Relaxed crystal structures

LiCr2As2 (P-4m2), relaxed in r2SCAN:
{"group": "P-4m2", "cell": {"a": 4.116, "c": 5.836}, "sites": [["Cr", "1a", 0, 0, 0], ["Cr", "1c", 0.5, 0.5, 0.5], ["Li", "1b", 0.5, 0.5, 0], ["As", "2g", 0, 0.5, 0.2518]]}
